Relaxed structures: PbSnO3/CaSnO3 on SrSnO3(001)

Each layer is strained to the substrate's lattice, and an alloy is one ordered cell. In a superlattice, the layers' middles were held while the interfaces relaxed.

Bulk PbSnO3, strained in its (001) plane, started from a⁻a⁻c⁻ tilts (PbSnO3), relaxed in r2SCAN:
{"group": "C2/c", "cell": {"a": 9.98, "b": 5.723, "c": 5.723, "beta": 124.51}, "sites": [["O", "4e", 0, 0.2971, 0.25], ["O", "8f", 0.2324, 0.0426, 0.1902], ["Pb", "4e", 0, 0.2597, 0.75], ["Sn", "4d", 0.25, 0.25, 0.5]]}

Bulk CaSnO3, strained in its (001) plane, started from a⁻a⁻c⁺ tilts (CaSnO3), relaxed in r2SCAN:
{"group": "Pnma", "cell": {"a": 5.723, "b": 7.783, "c": 5.723}, "sites": [["Ca", "4c", 0.0478, 0.75, 0.4893], ["O", "4c", 0.0398, 0.25, 0.1044], ["O", "8d", 0.2041, 0.053, 0.7026], ["Sn", "4a", 0, 0, 0]]}

Bulk CaSnO3, strained in its (001) plane, started from a⁻a⁻c⁻ tilts (CaSnO3), relaxed in r2SCAN:
{"group": "Imma", "cell": {"a": 5.723, "b": 7.824, "c": 5.723}, "sites": [["Ca", "4e", 0, 0.25, 0.9783], ["O", "4e", 0, 0.25, 0.3893], ["O", "8g", 0.25, 0.0605, 0.75], ["Sn", "4b", 0, 0, 0.5]]}

A superlattice of the two layers (11 Ca, 72 O, 13 Pb and 24 Sn atoms), relaxed in r2SCAN:
120
Lattice="5.723 0 0 0 5.723 0 0 0 48.0252" pbc="T T T"
O 4.064 1.211 0.378
O 4.52 4.073 0.378
O 0.571 0.213 1.95
Ca 5.678 2.592 1.936
O 2.29 3.074 1.95
Ca 2.906 5.453 1.936
O 4.014 1.159 3.476
O 4.57 4.02 3.476
Sn 2.867 2.859 3.894
Sn 5.717 5.72 3.894
O 1.157 1.693 4.299
O 1.705 4.555 4.299
Ca 2.798 0.272 5.835
O 3.461 2.63 5.839
Ca 0.064 3.134 5.835
O 5.123 5.492 5.839
O 1.159 1.694 7.37
O 1.702 4.555 7.37
Sn 0 0 7.783
Sn 2.861 2.861 7.783
O 4.021 1.168 8.196
O 4.564 4.029 8.196
O 0.598 0.228 9.729
Ca 5.662 2.588 9.729
O 2.264 3.09 9.729
Ca 2.923 5.45 9.729
O 4.021 1.168 11.262
O 4.564 4.029 11.262
Sn 0 0 11.675
Sn 2.861 2.861 11.675
O 1.159 1.694 12.088
O 1.702 4.555 12.088
Ca 2.8 0.273 13.621
O 3.459 2.633 13.621
Ca 0.061 3.135 13.621
O 5.125 5.495 13.621
O 1.161 1.692 15.145
O 1.705 4.558 15.164
Sn 5.722 0.006 15.566
Sn 2.862 2.857 15.566
O 4.018 1.164 15.977
O 4.564 4.032 15.986
O 0.59 0.237 17.513
Ca 5.661 2.613 17.539
O 2.271 3.072 17.51
Ca 2.919 5.437 17.5
O 4.026 1.194 19.046
O 4.51 4.072 19.064
Sn 5.711 0.013 19.455
Sn 2.84 2.84 19.468
O 1.102 1.737 19.849
O 1.635 4.508 19.805
O 3.396 2.842 21.45
Pb 2.816 0.093 21.461
Ca 0.042 3.127 21.48
O 5.303 5.522 21.454
O 1.176 1.678 23.108
O 1.574 4.441 23.129
Sn 2.859 2.858 23.449
Sn 5.716 0.026 23.463
O 4.494 4.096 23.739
O 4.086 1.24 23.775
O 0.367 0.033 25.499
Pb 5.689 2.798 25.482
O 2.497 2.891 25.496
Pb 2.906 5.631 25.538
O 4.109 1.252 27.289
O 4.459 4.13 27.278
Sn 0.005 0.004 27.548
Sn 2.855 2.861 27.545
O 1.258 1.6 27.829
O 1.606 4.466 27.813
Pb 2.843 0.087 29.596
O 3.209 2.828 29.594
Pb 0.02 2.947 29.599
O 5.377 5.689 29.596
O 1.236 1.622 31.392
O 1.625 4.483 31.392
Sn 0 0 31.643
Sn 2.861 2.861 31.643
O 4.098 1.24 31.894
O 4.487 4.101 31.894
O 0.346 0.039 33.691
Pb 5.708 2.769 33.691
O 2.516 2.9 33.691
Pb 2.877 5.63 33.691
O 4.098 1.24 35.487
O 4.487 4.101 35.487
Sn 0 0 35.738
Sn 2.861 2.861 35.738
O 1.236 1.622 35.99
O 1.625 4.483 35.99
Pb 2.846 0.093 37.786
O 3.207 2.823 37.786
Pb 0.015 2.954 37.786
O 5.377 5.684 37.786
O 1.239 1.622 39.578
O 1.622 4.484 39.578
Sn 0.003 0.004 39.835
Sn 2.858 2.865 39.835
O 4.104 1.249 40.088
O 4.48 4.11 40.088
O 0.35 0.04 41.881
Pb 5.696 2.78 41.877
O 2.511 2.901 41.881
Pb 2.888 5.642 41.877
O 4.135 1.284 43.642
O 4.449 4.146 43.642
Sn 5.718 0.005 43.927
Sn 2.866 2.866 43.927
O 1.258 1.607 44.195
O 1.603 4.468 44.195
Pb 2.824 0.067 45.958
Pb 0.037 2.929 45.959
O 3.229 2.854 45.98
O 5.355 5.716 45.98
O 1.163 1.697 47.728
O 1.698 4.559 47.728
Sn 2.859 2.848 48.018
Sn 0.003 5.709 48.018
